Relaxed structures: Fm-3m Ca(100) on P4/mmm FeNi(001)

2 cells of Ca(100) on 5 of FeNi(001), with [010] along [120]; the film is strained by +0.5% and +0.5% in the plane and −0.8% along its normal. The learned potential PET-MAD placed the film on the substrate, for up to three pairs of terminations. DFT then relaxed up to 6 Å on each side of the interface, with the rest of the substrate held and the rest of the film rigid, and the same atoms of each slab alone.

The interface (Ca10Fe20Ni20), relaxed in r2SCAN+rVV10:
50
Lattice="2.4979 4.9959 0 -4.9959 2.4979 0 0 0 40.32" pbc="T T F"
Ni 0 0 7.119
Ni -2.498 2.498 7.119
Ni 0 2.498 7.119
Ni -2.498 4.996 7.119
Ni 0 4.996 7.119
Fe -1.249 1.249 8.887
Fe -3.747 3.747 8.887
Fe -1.249 3.747 8.887
Fe 1.249 3.747 8.887
Fe -1.249 6.245 8.887
Ni 0 0 10.655
Ni -2.498 2.498 10.655
Ni 0 2.498 10.655
Ni -2.498 4.996 10.655
Ni 0 4.996 10.655
Fe -1.249 1.249 12.423
Fe -3.747 3.747 12.423
Fe -1.249 3.747 12.423
Fe 1.249 3.747 12.423
Fe -1.249 6.245 12.423
Ni 0 0 14.191
Ni -2.498 2.498 14.191
Ni 0 2.498 14.191
Ni -2.498 4.996 14.191
Ni 0 4.996 14.191
Fe -1.25 1.248 15.951
Fe -3.744 3.745 15.96
Fe -1.246 3.75 15.96
Fe 1.246 3.743 15.962
Fe -1.253 6.249 15.959
Ni -0.008 0.013 17.738
Ni -2.489 2.486 17.741
Ni -0.017 2.486 17.737
Ni -2.494 4.994 17.73
Ni 0.007 5.008 17.738
Fe -3.757 3.745 19.44
Fe 1.238 3.758 19.411
Fe -1.246 3.734 19.461
Fe -1.236 6.249 19.457
Fe -1.254 1.246 19.654
Ca -3.596 2.543 22.14
Ca 0.145 3.792 22.124
Ca -1.104 1.293 25.005
Ca -2.353 5.041 25.012
Ca -3.604 2.542 27.754
Ca 0.143 3.791 27.754
Ca -1.107 1.289 30.488
Ca -2.356 5.036 30.488
Ca -3.603 2.532 33.145
Ca 0.144 3.781 33.145

The strained slab of Fm-3m Ca(100) alone (Ca10), relaxed in r2SCAN+rVV10:
10
Lattice="2.4979 4.9959 0 -4.9959 2.4979 0 0 0 24" pbc="T T F"
Ca -3.63 2.536 6.613
Ca 0.117 3.785 6.612
Ca -1.135 1.293 9.271
Ca -2.384 5.04 9.272
Ca -3.631 2.547 11.996
Ca 0.115 3.796 11.996
Ca -1.135 1.294 14.731
Ca -2.384 5.04 14.731
Ca -3.631 2.536 17.388
Ca 0.116 3.785 17.388

The interface (Ca10Fe20Ni20), relaxed in r2SCAN+rVV10:
50
Lattice="2.4979 4.9959 0 -4.9959 2.4979 0 0 0 40.32" pbc="T T F"
Fe -1.249 1.249 7.296
Fe -3.747 3.747 7.296
Fe -1.249 3.747 7.296
Fe 1.249 3.747 7.296
Fe -1.249 6.245 7.296
Ni 0 0 9.064
Ni -2.498 2.498 9.064
Ni 0 2.498 9.064
Ni -2.498 4.996 9.064
Ni 0 4.996 9.064
Fe -1.249 1.249 10.832
Fe -3.747 3.747 10.832
Fe -1.249 3.747 10.832
Fe 1.249 3.747 10.832
Fe -1.249 6.245 10.832
Ni 0 0 12.6
Ni -2.498 2.498 12.6
Ni 0 2.498 12.6
Ni -2.498 4.996 12.6
Ni 0 4.996 12.6
Fe -1.249 1.249 14.368
Fe -3.747 3.747 14.368
Fe -1.249 3.747 14.368
Fe 1.249 3.747 14.368
Fe -1.249 6.245 14.368
Ni -4.991 2.499 16.136
Ni -2.499 2.506 16.129
Ni -0.001 2.497 16.128
Ni -2.498 4.987 16.129
Ni -0.005 4.996 16.137
Fe -1.233 1.287 17.863
Fe -3.726 3.733 17.945
Fe 1.234 3.71 17.856
Fe -1.277 3.759 17.938
Fe -1.248 6.246 17.883
Ni 2.447 4.946 19.531
Ni 0.05 5.038 19.521
Ni -0.004 2.51 19.636
Ni -2.476 2.464 19.709
Ni -2.525 5.025 19.695
Ca -4.338 3.255 21.906
Ca -0.696 4.364 21.911
Ca -1.901 1.932 24.828
Ca -3.145 5.689 24.831
Ca -4.398 3.187 27.575
Ca -0.651 4.436 27.575
Ca -1.901 1.933 30.309
Ca -3.15 5.68 30.309
Ca -4.397 3.176 32.967
Ca -0.65 4.425 32.967
